Relaxed surfaces of AlCo2B2 (Cmmm)

Miller indices refer to the conventional cell with roughly a = 2.9 Å, b = 11.2 Å, c = 2.7 Å. A slab's termination, or an adsorbate's site, needn't be the most stable one. Unless it was free, the lattice is the bulk crystal's, which may come from another functional.

A (010) slab (8 Al, 16 B and 16 Co atoms), relaxed in RPBE:
40
Lattice="2.7012 0 0 0 11.9431 0 0 0 25.4355" pbc="T T F"
Al 0 3.043 7.042
Al 0 11.889 7.049
Co 1.351 1.496 8.716
Co 1.351 4.496 8.729
Co 1.351 10.434 8.73
Co 1.351 7.465 8.808
B 0 5.973 9.306
B 0 8.959 9.309
B 0 2.992 9.388
B 0 11.942 9.394
B 0 4.491 10.348
B 0 1.497 10.371
B 0 7.465 10.351
B 0 10.444 10.35
Co 1.351 5.961 11.046
Co 1.351 8.967 11.039
Co 1.351 3.003 11.065
Co 1.351 11.94 11.074
Al 0 1.509 12.722
Al 0 4.487 12.726
Al 0 7.461 12.71
Al 0 10.44 12.714
Co 1.351 0.008 14.361
Co 1.351 2.982 14.396
Co 1.351 5.987 14.389
Co 1.351 8.945 14.37
B 0 1.504 15.086
B 0 4.483 15.084
B 0 7.457 15.088
B 0 10.451 15.065
B 0 0.006 16.042
B 0 8.956 16.047
B 0 2.989 16.127
B 0 5.975 16.13
Co 1.351 4.483 16.627
Co 1.351 1.515 16.706
Co 1.351 7.453 16.706
Co 1.351 10.452 16.72
Al 0 0.059 18.386
Al 0 8.905 18.394

A (010) slab with H added as an adsorbate (16 Al, 32 B, 32 Co and 1 H atoms, net moment 1.5 μB), relaxed in RPBE with the first 52 atoms held:
81
Lattice="5.4023 0 0 0 11.9431 0 0 0 25.4355" pbc="T T F"
Al 0 3.043 5.792
Al 2.701 3.043 5.792
Al 0 11.889 5.799
Al 2.701 11.889 5.799
Co 1.351 1.496 7.466
Co 4.052 1.496 7.466
Co 1.351 4.496 7.479
Co 4.052 4.496 7.479
Co 1.351 10.434 7.48
Co 4.052 10.434 7.48
Co 1.351 7.465 7.558
Co 4.052 7.465 7.558
B 0 2.992 8.138
B 2.701 2.992 8.138
B 0 5.973 8.056
B 2.701 5.973 8.056
B 0 8.959 8.059
B 2.701 8.959 8.059
B 0 11.942 8.144
B 2.701 11.942 8.144
B 0 1.497 9.121
B 2.701 1.497 9.121
B 0 4.491 9.098
B 2.701 4.491 9.098
B 0 7.465 9.101
B 2.701 7.465 9.101
B 0 10.444 9.1
B 2.701 10.444 9.1
Co 1.351 3.003 9.815
Co 4.052 3.003 9.815
Co 1.351 5.961 9.796
Co 4.052 5.961 9.796
Co 1.351 8.967 9.789
Co 4.052 8.967 9.789
Co 1.351 11.94 9.824
Co 4.052 11.94 9.824
Al 0 1.509 11.472
Al 2.701 1.509 11.472
Al 0 4.487 11.476
Al 2.701 4.487 11.476
Al 0 7.461 11.46
Al 2.701 7.461 11.46
Al 0 10.44 11.464
Al 2.701 10.44 11.464
Co 1.351 0.008 13.111
Co 4.052 0.008 13.111
Co 1.351 2.982 13.146
Co 4.052 2.982 13.146
Co 1.351 5.987 13.139
Co 4.052 5.987 13.139
Co 1.351 8.945 13.12
Co 4.052 8.945 13.12
B 2.733 1.509 13.833
B 5.371 1.509 13.833
B 2.704 4.482 13.842
B 5.4 4.482 13.842
B 0.004 7.458 13.844
B 2.697 7.458 13.844
B 2.724 10.451 13.826
B 5.38 10.451 13.826
B 2.808 0.008 14.801
B 5.295 0.008 14.801
B 0.093 8.962 14.815
B 2.608 8.962 14.816
B 0.092 2.983 14.907
B 2.609 2.983 14.905
B 2.801 5.979 14.903
B 5.303 5.978 14.903
Co 1.351 1.392 15.384
Co 4.052 4.41 15.375
Co 1.351 4.565 15.368
Co 1.35 7.343 15.428
Co 1.351 10.613 15.44
Co 4.052 1.634 15.474
Co 4.052 7.564 15.481
Co 4.052 10.309 15.534
Al 2.718 0.086 17.123
Al 5.385 0.086 17.122
Al 0.058 8.89 17.143
Al 2.644 8.89 17.144
H 1.35 0.165 18.328

A (010) slab (16 Al, 32 B and 32 Co atoms, net moment 1 μB), relaxed in RPBE with the first 52 atoms held:
80
Lattice="5.4023 0 0 0 11.9431 0 0 0 25.4355" pbc="T T F"
Al 0 3.043 5.792
Al 2.701 3.043 5.792
Al 0 11.889 5.799
Al 2.701 11.889 5.799
Co 1.351 1.496 7.466
Co 4.052 1.496 7.466
Co 1.351 4.496 7.479
Co 4.052 4.496 7.479
Co 1.351 10.434 7.48
Co 4.052 10.434 7.48
Co 1.351 7.465 7.558
Co 4.052 7.465 7.558
B 0 2.992 8.138
B 2.701 2.992 8.138
B 0 5.973 8.056
B 2.701 5.973 8.056
B 0 8.959 8.059
B 2.701 8.959 8.059
B 0 11.942 8.144
B 2.701 11.942 8.144
B 0 1.497 9.121
B 2.701 1.497 9.121
B 0 4.491 9.098
B 2.701 4.491 9.098
B 0 7.465 9.101
B 2.701 7.465 9.101
B 0 10.444 9.1
B 2.701 10.444 9.1
Co 1.351 3.003 9.815
Co 4.052 3.003 9.815
Co 1.351 5.961 9.796
Co 4.052 5.961 9.796
Co 1.351 8.967 9.789
Co 4.052 8.967 9.789
Co 1.351 11.94 9.824
Co 4.052 11.94 9.824
Al 0 1.509 11.472
Al 2.701 1.509 11.472
Al 0 4.487 11.476
Al 2.701 4.487 11.476
Al 0 7.461 11.46
Al 2.701 7.461 11.46
Al 0 10.44 11.464
Al 2.701 10.44 11.464
Co 1.351 0.008 13.111
Co 4.052 0.008 13.111
Co 1.351 2.982 13.146
Co 4.052 2.982 13.146
Co 1.351 5.987 13.139
Co 4.052 5.987 13.139
Co 1.351 8.945 13.12
Co 4.052 8.945 13.12
B 2.711 1.506 13.843
B 5.392 1.506 13.843
B 2.704 4.482 13.841
B 5.399 4.482 13.841
B 0.009 7.456 13.846
B 2.693 7.456 13.846
B 2.704 10.451 13.819
B 5.4 10.451 13.819
B 2.809 0.005 14.811
B 5.295 0.005 14.811
B 0.104 8.959 14.816
B 2.597 8.959 14.816
B 0.103 2.986 14.907
B 2.598 2.986 14.907
B 2.803 5.977 14.905
B 5.3 5.977 14.905
Co 4.052 1.63 15.438
Co 4.052 4.4 15.376
Co 1.351 4.566 15.37
Co 1.351 7.337 15.438
Co 1.351 1.396 15.465
Co 4.052 7.563 15.472
Co 4.052 10.301 15.472
Co 1.351 10.607 15.459
Al 2.74 0.057 17.14
Al 5.363 0.057 17.14
Al 0.042 8.909 17.143
Al 2.659 8.909 17.143

A (010) slab with N added as an adsorbate (16 Al, 32 B, 32 Co and 1 N atoms, net moment 2.1 μB), relaxed in RPBE with the first 52 atoms held:
81
Lattice="5.4023 0 0 0 11.9431 0 0 0 25.4355" pbc="T T F"
Al 0 3.043 5.792
Al 2.701 3.043 5.792
Al 0 11.889 5.799
Al 2.701 11.889 5.799
Co 1.351 1.496 7.466
Co 4.052 1.496 7.466
Co 1.351 4.496 7.479
Co 4.052 4.496 7.479
Co 1.351 10.434 7.48
Co 4.052 10.434 7.48
Co 1.351 7.465 7.558
Co 4.052 7.465 7.558
B 0 2.992 8.138
B 2.701 2.992 8.138
B 0 5.973 8.056
B 2.701 5.973 8.056
B 0 8.959 8.059
B 2.701 8.959 8.059
B 0 11.942 8.144
B 2.701 11.942 8.144
B 0 1.497 9.121
B 2.701 1.497 9.121
B 0 4.491 9.098
B 2.701 4.491 9.098
B 0 7.465 9.101
B 2.701 7.465 9.101
B 0 10.444 9.1
B 2.701 10.444 9.1
Co 1.351 3.003 9.815
Co 4.052 3.003 9.815
Co 1.351 5.961 9.796
Co 4.052 5.961 9.796
Co 1.351 8.967 9.789
Co 4.052 8.967 9.789
Co 1.351 11.94 9.824
Co 4.052 11.94 9.824
Al 0 1.509 11.472
Al 2.701 1.509 11.472
Al 0 4.487 11.476
Al 2.701 4.487 11.476
Al 0 7.461 11.46
Al 2.701 7.461 11.46
Al 0 10.44 11.464
Al 2.701 10.44 11.464
Co 1.351 0.008 13.111
Co 4.052 0.008 13.111
Co 1.351 2.982 13.146
Co 4.052 2.982 13.146
Co 1.351 5.987 13.139
Co 4.052 5.987 13.139
Co 1.351 8.945 13.12
Co 4.052 8.945 13.12
B 0.004 4.484 13.846
B 2.698 4.484 13.846
B 0.004 10.449 13.777
B 2.697 10.449 13.777
B 0.011 1.512 13.853
B 2.69 1.513 13.853
B 2.703 7.452 13.868
B 5.4 7.452 13.868
B 0.064 0.012 14.772
B 2.637 0.012 14.772
B 2.766 8.955 14.792
B 5.338 8.956 14.792
B 2.757 2.979 14.899
B 5.346 2.979 14.899
B 0.074 5.983 14.911
B 2.628 5.983 14.911
Co 1.351 4.427 15.389
Co 4.052 4.532 15.374
Co 1.351 10.383 15.406
Co 4.051 10.557 15.385
Co 4.052 1.422 15.501
Co 1.35 1.548 15.523
Co 4.052 7.376 15.491
Co 1.351 7.57 15.525
Al 2.726 9.025 17.118
Al 5.379 9.025 17.119
Al 0.011 11.916 17.099
Al 2.691 11.916 17.099
N 1.35 10.48 17.539
